Relaxed crystal structures

Sr4RuO6 (R-3c), relaxed in r2SCANh:
{"group": "R-3c", "cell": {"a": 9.771, "c": 11.74}, "sites": [["Sr", "6a", 0, 0, 0.25], ["Sr", "18e", 0.364, 0, 0.25], ["Ru", "6b", 0, 0, 0], ["O", "36f", 0.0274, 0.1837, 0.402]]}

Sr4PbO6 (R-3c), relaxed in r2SCAN:
{"group": "R-3c", "cell": {"a": 10.036, "c": 12.141}, "sites": [["Sr", "6a", 0, 0, 0.25], ["Sr", "18e", 0.3587, 0, 0.25], ["Pb", "6b", 0, 0, 0], ["O", "36f", 0.0304, 0.1912, 0.3944]]}

Sr4TcO6 (R-3c), relaxed in r2SCAN:
{"group": "R-3c", "cell": {"a": 9.764, "c": 11.975}, "sites": [["Sr", "6a", 0, 0, 0.25], ["Sr", "18e", 0.3645, 0, 0.25], ["Tc", "6b", 0, 0, 0], ["O", "36f", 0.0256, 0.1824, 0.4005]]}

Ba4TcO6 (R-3c), relaxed in r2SCAN:
{"group": "R-3c", "cell": {"a": 10.251, "c": 12.773}, "sites": [["Ba", "6a", 0, 0, 0.25], ["Ba", "18e", 0.3672, 0, 0.25], ["Tc", "6b", 0, 0, 0], ["O", "36f", 0.0216, 0.1745, 0.4063]]}

Cd4PtO6 (R-3c), relaxed in r2SCAN:
{"group": "R-3c", "cell": {"a": 9.52, "c": 11.212}, "sites": [["Cd", "6a", 0, 0, 0.25], ["Cd", "18e", 0.3338, 0, 0.25], ["Pt", "6b", 0, 0, 0], ["O", "36f", 0.0696, 0.1986, 0.3985]]}

Sr4VO6 (R-3c), relaxed in r2SCAN:
{"group": "R-3c", "cell": {"a": 9.704, "c": 11.786}, "sites": [["Sr", "6a", 0, 0, 0.25], ["Sr", "18e", 0.3646, 0, 0.25], ["V", "6b", 0, 0, 0], ["O", "36f", 0.0254, 0.1791, 0.4042]]}

Ba4TcO6 (I4/mmm), relaxed in r2SCAN:
{"group": "I4/mmm", "cell": {"a": 3.997, "c": 24.386}, "sites": [["Ba", "4e", 0, 0, 0.4192], ["Ba", "4e", 0, 0, 0.1944], ["Tc", "2a", 0, 0, 0], ["O", "4c", 0, 0.5, 0], ["O", "4e", 0, 0, 0.0845], ["O", "4e", 0, 0, 0.3052]]}

Ba4TcO6 (P4/mmm), relaxed in r2SCAN:
{"group": "P4/mmm", "cell": {"a": 3.993, "c": 24.475}, "sites": [["Ba", "1c", 0.5, 0.5, 0], ["Ba", "2h", 0.5, 0.5, 0.1633], ["Ba", "2g", 0, 0, 0.2769], ["Ba", "2h", 0.5, 0.5, 0.3881], ["Ba", "1b", 0, 0, 0.5], ["Tc", "2g", 0, 0, 0.0842], ["O", "1a", 0, 0, 0], ["O", "4i", 0, 0.5, 0.0842], ["O", "2g", 0, 0, 0.1672], ["O", "2h", 0.5, 0.5, 0.2773], ["O", "2g", 0, 0, 0.3879], ["O", "1d", 0.5, 0.5, 0.5]]}
